Relaxed structures: Fm-3m NaCl(100) on P3121 Te(10-10)

10 cells of NaCl(100) on 6 of Te(10-10), with [01-3] along [1-210]; the film is strained by +1.8% and +1.7% in the plane and −0.5% along its normal. The learned potential PET-MAD placed the film on the substrate, for up to three pairs of terminations. DFT then relaxed up to 6 Å on each side of the interface, with the rest of the substrate held and the rest of the film rigid, and the same atoms of each slab alone.

The strained slab of Fm-3m NaCl(100) alone (70 Cl and 70 Na atoms), relaxed in r2SCAN+rVV10:
140
Lattice="8.9331 0 0 0 17.851 0 0 0 30.24" pbc="T T F"
Cl 2.643 0.615 6.783
Cl 8.005 2.401 6.784
Cl 4.431 4.185 6.784
Cl 0.86 5.969 6.784
Cl 6.213 7.755 6.782
Cl 2.64 9.544 6.782
Cl 7.999 11.328 6.785
Cl 4.43 13.116 6.786
Cl 0.853 14.899 6.782
Cl 6.218 16.686 6.784
Na 5.325 1.51 6.887
Na 1.75 3.291 6.886
Na 7.111 5.08 6.883
Na 3.529 6.864 6.884
Na 8.895 8.656 6.884
Na 5.325 10.434 6.888
Na 1.752 12.224 6.886
Na 7.112 14.005 6.889
Na 3.538 15.792 6.884
Na 8.897 17.575 6.887
Na 2.642 0.618 9.571
Cl 5.321 1.507 9.604
Na 8.004 2.401 9.57
Cl 1.749 3.295 9.604
Na 4.429 4.187 9.566
Cl 7.108 5.076 9.606
Na 0.854 5.972 9.568
Cl 3.538 6.867 9.602
Na 6.205 7.752 9.567
Cl 8.892 8.645 9.604
Na 2.638 9.546 9.57
Cl 5.322 10.431 9.605
Na 8 11.325 9.573
Cl 1.749 12.217 9.608
Na 4.43 13.111 9.572
Cl 7.111 14.002 9.606
Na 0.856 14.898 9.57
Cl 3.535 15.789 9.603
Na 6.214 16.681 9.568
Cl 8.894 17.574 9.609
Cl 2.641 0.615 12.357
Na 5.321 1.507 12.357
Cl 8.001 2.4 12.357
Na 1.748 3.292 12.357
Cl 4.428 4.185 12.357
Na 7.108 5.077 12.357
Cl 0.855 5.97 12.357
Na 3.535 6.862 12.357
Cl 6.215 7.755 12.357
Na 8.895 8.647 12.357
Cl 2.641 9.54 12.357
Na 5.321 10.433 12.357
Cl 8.001 11.325 12.357
Na 1.748 12.218 12.357
Cl 4.428 13.11 12.357
Na 7.108 14.003 12.357
Cl 0.855 14.895 12.357
Na 3.535 15.788 12.357
Cl 6.215 16.68 12.357
Na 8.895 17.573 12.357
Na 2.641 0.615 15.12
Cl 5.321 1.507 15.12
Na 8.001 2.4 15.12
Cl 1.748 3.292 15.12
Na 4.428 4.185 15.12
Cl 7.108 5.077 15.12
Na 0.855 5.97 15.12
Cl 3.535 6.862 15.12
Na 6.215 7.755 15.12
Cl 8.895 8.647 15.12
Na 2.641 9.54 15.12
Cl 5.321 10.433 15.12
Na 8.001 11.325 15.12
Cl 1.748 12.218 15.12
Na 4.428 13.11 15.12
Cl 7.108 14.003 15.12
Na 0.855 14.895 15.12
Cl 3.535 15.788 15.12
Na 6.215 16.68 15.12
Cl 8.895 17.573 15.12
Cl 2.641 0.615 17.882
Na 5.321 1.507 17.882
Cl 8.001 2.4 17.882
Na 1.748 3.292 17.882
Cl 4.428 4.185 17.882
Na 7.108 5.077 17.882
Cl 0.855 5.97 17.882
Na 3.535 6.862 17.882
Cl 6.215 7.755 17.882
Na 8.895 8.647 17.882
Cl 2.641 9.54 17.882
Na 5.321 10.433 17.882
Cl 8.001 11.325 17.882
Na 1.748 12.218 17.882
Cl 4.428 13.11 17.882
Na 7.108 14.003 17.882
Cl 0.855 14.895 17.882
Na 3.535 15.788 17.882
Cl 6.215 16.68 17.882
Na 8.895 17.573 17.882
Cl 5.322 1.508 20.633
Cl 1.748 3.293 20.633
Cl 7.108 5.078 20.633
Cl 3.535 6.863 20.633
Cl 8.895 8.648 20.633
Cl 5.322 10.433 20.633
Cl 1.748 12.218 20.633
Cl 7.108 14.004 20.633
Cl 3.535 15.789 20.633
Cl 8.895 17.574 20.633
Na 2.653 0.622 20.664
Na 8.013 2.407 20.664
Na 4.44 4.192 20.664
Na 0.866 5.978 20.664
Na 6.226 7.763 20.664
Na 2.653 9.548 20.664
Na 8.013 11.333 20.664
Na 4.44 13.118 20.664
Na 0.866 14.903 20.664
Na 6.226 16.688 20.664
Na 5.324 1.51 23.357
Na 1.75 3.295 23.357
Na 7.11 5.08 23.357
Na 3.537 6.865 23.357
Na 8.897 8.65 23.357
Na 5.324 10.435 23.357
Na 1.75 12.22 23.357
Na 7.11 14.005 23.357
Na 3.537 15.79 23.357
Na 8.897 17.576 23.357
Cl 2.643 0.615 23.458
Cl 8.002 2.4 23.458
Cl 4.429 4.185 23.458
Cl 0.856 5.97 23.458
Cl 6.216 7.755 23.458
Cl 2.643 9.54 23.458
Cl 8.002 11.325 23.458
Cl 4.429 13.111 23.458
Cl 0.856 14.896 23.458
Cl 6.216 16.681 23.458
